Relaxed point defects in ZnIn2SnAs4 (I-42m)

Each is one defect in a periodic cell, named by the atoms that it adds and removes. Nearby atoms may have rearranged, and its site needn't be the most stable one. Unless it was free, the lattice is the bulk crystal's, which may come from another functional.

One interstitial B atom (As24BIn12Sn6Zn6, charge +3), loosely relaxed in r2SCAN+rVV10:
49
Lattice="2.9777 -8.9332 -5.9819 2.9777 8.9332 -5.9819 8.9332 -2.9777 5.9819" pbc="T T T"
In 5.927 -2.939 -8.957
In 8.916 -0.039 -8.985
In 5.972 2.94 -8.941
As 7.456 -1.51 -7.398
As 4.372 1.564 -7.405
As 4.462 -4.373 -7.336
Sn 5.992 -5.974 -5.956
Zn 8.895 -2.856 -5.976
Sn 5.954 0.057 -5.97
Zn 3.002 -8.867 -5.938
Sn 11.89 -0.01 -5.933
Zn 3.215 3.059 -5.918
As 7.601 -4.442 -4.6
As 4.407 -1.566 -4.605
As 7.538 1.595 -4.557
As 4.432 -7.496 -4.534
As 13.499 -4.288 -4.491
As 10.335 -1.534 -4.51
As 4.469 4.532 -4.506
In 5.925 -3.097 -3.071
In 11.871 -2.947 -2.962
In 8.825 -0.057 -2.997
In 5.978 3.003 -3.017
In 8.879 -5.958 -2.903
In 3.102 -0.097 -2.903
As 7.294 -1.539 -1.496
As 7.268 4.702 -1.508
As 10.405 -10.551 -1.362
As 7.374 -7.45 -1.431
As 4.533 -4.557 -1.421
As 10.517 -4.573 -1.428
As 1.393 -1.401 -1.389
As 4.576 1.456 -1.431
As 10.28 1.418 -1.227
Sn 8.846 -3.065 -0.072
Zn 6.007 -0.022 -0.077
Sn 8.897 3.347 -0.052
Zn 11.885 -5.981 0.028
Zn 5.995 -5.947 -0.029
Sn 3.056 -2.924 -0.017
B 9.499 0.407 0.441
As 7.794 1.284 1.199
As 10.356 -1.293 1.304
As 4.58 -1.341 1.401
As 10.516 -7.436 1.452
As 7.37 -4.595 1.489
In 5.942 -2.94 2.919
In 9.043 -5.971 2.98
In 8.984 -0.082 3.29

One interstitial B atom (As24BIn12Sn6Zn6, charge +1), loosely relaxed in r2SCAN+rVV10:
49
Lattice="2.9777 -8.9332 -5.9819 2.9777 8.9332 -5.9819 8.9332 -2.9777 5.9819" pbc="T T T"
In 5.816 -2.855 -8.901
In 8.854 0.059 -8.924
As 5.185 0.769 -8.087
As 7.612 -1.671 -7.373
As 4.339 -4.308 -7.31
Zn 3.773 2.139 -6.888
Sn 5.974 -5.862 -5.972
Sn 5.786 6.002 -5.97
Zn 8.992 -3.044 -5.913
Zn 2.939 -2.91 -5.874
Zn 14.825 -2.897 -5.939
Sn 11.866 0.063 -5.914
Zn 8.94 3.053 -5.893
Sn 6.154 -0.145 -5.84
As 4.424 -7.417 -4.591
As 13.342 -4.386 -4.611
As 4.065 4.417 -4.581
As 7.449 -4.3 -4.465
As 4.347 -1.456 -4.469
As 10.288 -1.482 -4.497
As 7.529 1.617 -4.451
In 5.798 3.024 -3.068
In 3.062 -5.815 -3.042
In 11.754 -3.042 -3.029
In 2.95 0.207 -2.99
In 8.818 -5.866 -2.884
In 5.87 -2.908 -2.889
In 8.847 6.023 -2.934
In 8.919 0.035 -2.841
In 11.841 3.02 -2.841
As 7.294 4.513 -1.465
As 10.412 -10.423 -1.375
As 1.375 -1.281 -1.439
As 4.532 1.495 -1.378
As 7.302 -7.343 -1.348
As 4.466 -4.477 -1.306
As 10.426 -4.474 -1.31
As 7.314 -1.371 -1.325
As 10.481 1.412 -1.162
Sn 8.78 2.98 0.028
Sn 8.939 -2.839 0.099
Zn 5.864 0.02 0.094
B 11.585 0.332 0.248
As 10.401 -7.293 1.527
As 7.371 -4.441 1.537
As 4.396 -1.42 1.475
As 10.486 -1.073 1.452
As 7.229 1.497 1.526
In 8.82 0.149 3.095

One interstitial B atom (As24BIn12Sn6Zn6, charge +2, atomic moments summing to 0.6 μB), loosely relaxed in r2SCAN+rVV10:
49
Lattice="2.9777 -8.9332 -5.9819 2.9777 8.9332 -5.9819 8.9332 -2.9777 5.9819" pbc="T T T"
In 5.811 -2.85 -8.876
In 8.881 0.058 -8.93
As 5.066 0.92 -7.977
As 7.63 -1.672 -7.391
As 4.349 -4.322 -7.305
Zn 3.692 2.265 -6.758
Sn 5.969 -5.877 -5.956
Sn 5.798 6.019 -6.001
Zn 8.981 -3.053 -5.915
Sn 6.167 -0.157 -5.859
Sn 11.866 0.052 -5.93
As 4.422 -7.447 -4.583
As 13.379 -4.413 -4.632
As 4.09 4.403 -4.585
As 7.448 -4.311 -4.468
As 4.354 -1.462 -4.491
As 10.304 -1.506 -4.509
As 7.546 1.6 -4.466
In 3.091 -5.797 -3.078
In 11.783 -3.068 -3.056
In 2.979 0.189 -2.985
In 5.825 2.984 -3.047
In 8.86 6.004 -2.954
In 8.825 -5.863 -2.884
In 5.871 -2.913 -2.897
In 8.919 -0.007 -2.859
In 11.871 3.025 -2.87
As 1.374 -1.273 -1.453
As 7.306 4.51 -1.467
As 10.409 -10.444 -1.383
As 7.314 -7.344 -1.358
As 4.53 1.487 -1.365
As 4.469 -4.48 -1.314
As 10.439 -4.467 -1.329
As 7.3 -1.367 -1.335
As 10.493 1.4 -1.188
Zn 11.856 -11.827 0.028
Sn 8.775 2.976 0.042
Zn 5.965 -5.886 0.073
Zn 11.858 -5.879 0.101
Sn 8.923 -2.847 0.065
Zn 5.857 0.008 0.1
B 11.458 0.453 0.393
As 10.483 -1.081 1.449
As 10.406 -7.309 1.502
As 7.38 -4.454 1.518
As 4.401 -1.435 1.473
As 7.234 1.481 1.52
In 8.799 0.161 3.129

One interstitial N atom (As24In12NSn6Zn6, charge -3), loosely relaxed in r2SCAN+rVV10:
49
Lattice="2.9777 -8.9332 -5.9819 2.9777 8.9332 -5.9819 8.9332 -2.9777 5.9819" pbc="T T T"
In 5.776 -3.151 -9.189
In 8.887 -0.114 -8.94
In 5.891 2.905 -8.913
As 7.397 -1.69 -7.474
As 4.434 -4.41 -7.246
As 4.278 1.686 -7.214
Zn 8.979 -3.013 -6.118
Sn 5.924 -0.015 -6.058
Zn 8.889 2.919 -5.981
Sn 5.981 -5.931 -5.874
Zn 2.995 -2.985 -5.929
As 10.371 -1.618 -4.609
As 7.478 1.484 -4.57
As 4.424 -7.524 -4.502
As 7.575 -4.344 -4.538
As 13.533 -4.146 -4.528
As 4.402 -1.53 -4.53
As 4.624 4.35 -4.502
In 8.962 -0.045 -3.094
In 8.88 -5.983 -2.975
In 5.977 -2.958 -3.018
In 2.928 -0.031 -2.972
In 11.961 -2.875 -2.922
In 6.122 2.983 -2.886
In 8.96 5.964 -2.924
As 10.599 -10.33 -1.589
As 10.476 1.429 -1.61
As 10.513 -4.583 -1.463
As 4.556 -4.543 -1.474
As 4.471 1.466 -1.458
As 7.341 -7.441 -1.417
As 1.403 -1.47 -1.398
As 7.399 -1.412 -1.448
As 7.569 4.449 -1.306
Zn 11.908 -11.765 -0.08
Sn 8.909 -3.065 -0.051
Zn 5.875 0.007 -0.065
Sn 8.97 -8.98 -0.04
Sn 3.028 -3.007 0.003
Sn 9.211 2.795 0.292
Zn 11.558 0.391 0.352
As 10.502 -7.413 1.422
As 7.319 -4.544 1.393
As 10.418 -1.587 1.409
As 4.555 -1.441 1.43
As 7.182 1.459 1.363
N 10.415 1.569 1.508
In 9.097 0.289 2.751
In 8.929 -5.953 2.904

One interstitial N atom (As24In12NSn6Zn6, charge -1), loosely relaxed in r2SCAN+rVV10:
49
Lattice="2.9777 -8.9332 -5.9819 2.9777 8.9332 -5.9819 8.9332 -2.9777 5.9819" pbc="T T T"
Zn 5.856 0.203 -11.728
In 5.908 -2.981 -9.029
In 5.461 2.836 -9.006
As 7.488 -1.537 -7.5
As 4.439 -4.448 -7.429
As 4.179 1.441 -7.273
Sn 6.186 -5.905 -6.1
Zn 9.032 -2.848 -6.082
Zn 3.053 -2.991 -6.008
Sn 5.957 -0.002 -6.017
As 13.38 -4.443 -4.597
As 7.686 -4.297 -4.646
As 4.422 -1.566 -4.555
As 10.428 -1.489 -4.591
As 7.549 1.547 -4.635
As 4.37 4.418 -4.602
N 3.35 -7.443 -4.417
As 5.062 -6.935 -4.022
In 6.121 -9.068 -3.054
In 5.936 -3.134 -3.082
In 5.983 2.995 -3.127
In 8.894 -5.985 -3.036
In 11.835 -3.058 -3.015
In 2.945 -0.038 -2.983
In 8.912 -0.032 -3.033
As 4.388 -4.728 -1.651
As 4.633 1.398 -1.573
As 7.36 -1.525 -1.51
As 10.44 1.432 -1.461
As 7.365 4.538 -1.503
As 10.452 -10.461 -1.423
As 7.408 -7.433 -1.438
As 10.462 -4.614 -1.432
As 1.362 -1.282 -1.274
Zn 5.92 -5.965 -0.149
Sn 2.972 -3.04 -0.133
Zn 5.979 -0.051 -0.1
Sn 9.01 -8.82 0.022
Sn 8.922 -3.021 -0.03
Sn 8.853 2.95 -0.036
Zn 11.791 0.028 0.058
As 4.577 -1.519 1.3
As 7.317 -4.549 1.365
As 10.428 -1.46 1.45
As 7.333 1.364 1.393
As 10.459 -7.2 1.477
In 5.971 -2.965 2.952
In 8.899 -0.013 2.992
In 8.879 -5.806 3.054

One interstitial N atom (As24In12NSn6Zn6, charge +1), loosely relaxed in r2SCAN+rVV10:
49
Lattice="2.9777 -8.9332 -5.9819 2.9777 8.9332 -5.9819 8.9332 -2.9777 5.9819" pbc="T T T"
In 5.942 -3.019 -9.009
In 5.706 2.974 -9.049
In 9.169 -0.345 -8.838
As 4.388 -4.37 -7.384
As 7.457 -1.613 -7.385
As 4.339 1.515 -7.385
Sn 6.175 -5.7 -6.041
Zn 3.024 -2.875 -5.981
Zn 9.047 -2.898 -6.002
Sn 5.971 0.038 -5.979
Zn 14.679 -2.931 -5.832
As 5.044 -7.611 -4.622
As 10.424 -1.492 -4.566
As 7.553 1.56 -4.571
As 4.407 4.38 -4.57
N 3.294 -7.516 -4.485
As 13.38 -4.507 -4.542
As 7.679 -4.26 -4.492
As 4.427 -1.508 -4.515
In 8.978 -5.966 -2.99
In 5.968 -2.97 -2.985
In 11.899 -3.004 -3.015
In 8.949 -0.007 -3.001
In 5.988 2.973 -3.035
In 8.992 5.846 -2.994
In 2.981 0.027 -2.944
As 4.473 -4.605 -1.561
As 7.367 -7.379 -1.477
As 10.455 -10.47 -1.431
As 10.483 -4.509 -1.416
As 7.384 -1.411 -1.426
As 10.489 1.428 -1.44
As 4.576 1.46 -1.42
As 7.38 4.508 -1.432
As 1.393 -1.315 -1.318
Zn 5.917 -5.947 -0.077
Sn 2.965 -3.024 -0.061
Sn 8.97 -8.846 0.007
Sn 8.932 -2.961 0.005
Zn 5.973 0.006 -0.001
Zn 11.887 0.013 0
Sn 8.883 2.906 -0.011
As 10.475 -7.23 1.407
As 7.394 -4.578 1.375
As 4.648 -1.576 1.358
As 10.507 -1.43 1.439
As 7.379 1.366 1.463
In 8.972 -0.03 3.02
In 8.932 -5.871 3.053

One interstitial N atom (As24In12NSn6Zn6, charge +3), loosely relaxed in r2SCAN+rVV10:
49
Lattice="2.9777 -8.9332 -5.9819 2.9777 8.9332 -5.9819 8.9332 -2.9777 5.9819" pbc="T T T"
In 8.759 0.043 -9.102
In 6.077 -3.048 -8.953
In 5.81 3.196 -8.876
As 4.435 -4.32 -7.4
As 7.538 -1.529 -7.412
As 4.425 1.535 -7.44
Sn 6.05 -5.879 -6.086
Zn 8.972 -2.967 -6.002
Sn 5.974 0.005 -5.983
Sn 11.736 0.173 -5.982
Zn 3.021 2.953 -6.009
Zn 8.933 3.005 -5.943
Sn 6.072 5.886 -5.897
Zn 2.962 8.239 -5.942
As 4.142 -7.177 -4.734
As 7.542 -4.375 -4.567
As 4.411 -1.55 -4.553
As 10.357 -1.549 -4.581
As 7.555 1.531 -4.563
As 4.447 4.342 -4.564
As 13.331 -4.671 -4.451
In 8.955 -5.926 -2.987
In 11.948 -2.952 -3.046
In 5.999 -2.945 -3.007
In 8.953 -0.02 -2.985
In 3.044 0.054 -2.983
In 6.051 2.971 -3.012
In 11.889 3.029 -2.93
In 9.045 6.005 -2.795
As 7.231 -7.277 -1.559
As 10.497 -4.491 -1.452
As 4.602 -4.513 -1.434
As 1.617 -1.527 -1.441
As 7.396 -1.424 -1.423
As 4.616 1.434 -1.433
As 10.516 1.388 -1.439
As 7.419 4.516 -1.386
As 10.669 -10.14 -1.234
Zn 11.907 -5.887 -0.014
Sn 8.94 -2.97 0.004
Zn 5.921 -0.088 0.008
Sn 8.864 2.811 -0.005
N 11.546 -10.704 0.316
As 10.401 -7.257 1.37
As 10.547 -1.436 1.399
As 7.364 -4.469 1.47
As 4.561 -1.415 1.544
As 7.295 1.331 1.456
In 9.093 0.112 2.898

One interstitial N atom (As24In12NSn6Zn6, charge -2, atomic moments summing to 0.7 μB), loosely relaxed in r2SCAN+rVV10:
49
Lattice="2.9777 -8.9332 -5.9819 2.9777 8.9332 -5.9819 8.9332 -2.9777 5.9819" pbc="T T T"
In 5.744 -3.101 -9.15
In 8.893 -0.096 -8.932
In 5.894 2.92 -8.909
As 7.39 -1.661 -7.464
As 4.432 -4.425 -7.256
As 4.27 1.693 -7.23
Zn 8.96 -3.007 -6.107
Sn 5.909 0.001 -6.049
Zn 8.894 2.934 -5.986
Sn 5.981 -5.955 -5.876
Zn 2.993 -2.987 -5.935
As 10.353 -1.591 -4.616
As 7.448 1.528 -4.579
As 4.414 -7.525 -4.494
As 7.584 -4.378 -4.541
As 13.505 -4.144 -4.537
As 4.417 -1.553 -4.535
As 4.547 4.405 -4.504
In 8.934 -0.018 -3.104
In 8.927 -5.985 -2.967
In 5.987 -2.982 -3.017
In 2.967 -0.058 -2.959
In 11.934 -2.853 -2.933
In 6.049 2.988 -2.895
In 8.951 5.95 -2.931
As 10.576 -10.353 -1.569
As 10.481 1.438 -1.622
As 10.532 -4.567 -1.457
As 4.544 -4.534 -1.459
As 7.42 -1.433 -1.46
As 7.355 -7.422 -1.425
As 1.394 -1.451 -1.399
As 4.501 1.433 -1.42
As 7.519 4.453 -1.333
Zn 11.911 -11.767 -0.066
Zn 5.936 -0.034 -0.054
Sn 8.966 -8.964 -0.038
Sn 8.916 -3.07 -0.043
Sn 3.012 -2.976 -0.008
Sn 9.217 2.833 0.225
Zn 11.563 0.334 0.308
As 10.509 -7.411 1.422
As 7.326 -4.546 1.399
As 10.454 -1.616 1.419
As 4.558 -1.433 1.439
As 7.278 1.434 1.379
N 10.41 1.548 1.486
In 9.122 0.19 2.802
In 8.951 -5.941 2.901

One interstitial N atom (As24In12NSn6Zn6, atomic moments summing to 0.6 μB), loosely relaxed in r2SCAN+rVV10:
49
Lattice="2.9777 -8.9332 -5.9819 2.9777 8.9332 -5.9819 8.9332 -2.9777 5.9819" pbc="T T T"
In 5.799 2.89 -9.083
In 5.962 -3.012 -8.988
In 9.139 -0.187 -8.895
As 7.488 -1.551 -7.422
As 4.349 1.538 -7.382
As 4.456 -4.382 -7.341
Sn 6.219 -5.753 -5.957
Zn 3.053 -2.902 -5.955
Zn 9.042 -2.871 -6.033
Sn 5.958 0.033 -5.979
Zn 14.488 -2.904 -5.761
As 5.066 -7.871 -4.996
As 10.434 -1.492 -4.575
As 7.568 1.554 -4.595
As 4.399 4.385 -4.582
N 3.368 -7.579 -4.476
As 13.307 -4.553 -4.498
As 7.707 -4.216 -4.488
As 4.427 -1.496 -4.486
In 6.015 2.988 -3.07
In 8.983 -5.936 -2.984
In 5.976 -2.968 -2.971
In 11.877 -2.994 -2.971
In 8.949 -0.014 -3.007
In 8.99 5.878 -3.008
In 2.972 0.029 -2.886
As 4.469 -4.597 -1.559
As 7.376 -7.341 -1.462
As 4.624 1.497 -1.458
As 10.427 -10.44 -1.449
As 10.491 -4.523 -1.373
As 7.392 -1.41 -1.409
As 10.478 1.419 -1.435
As 7.387 4.524 -1.447
As 1.32 -1.301 -1.298
Zn 5.921 -5.918 -0.071
Sn 2.932 -3 -0.083
Sn 8.963 -8.82 0
Sn 8.933 -2.964 0.034
Zn 5.942 0.002 -0.009
Zn 11.871 -0.003 0.013
Sn 8.845 2.885 -0.016
As 10.507 -7.27 1.431
As 7.399 -4.586 1.403
As 4.608 -1.566 1.363
As 10.503 -1.43 1.474
As 7.357 1.352 1.48
In 8.963 -5.902 3.053
In 8.996 0.005 3.052
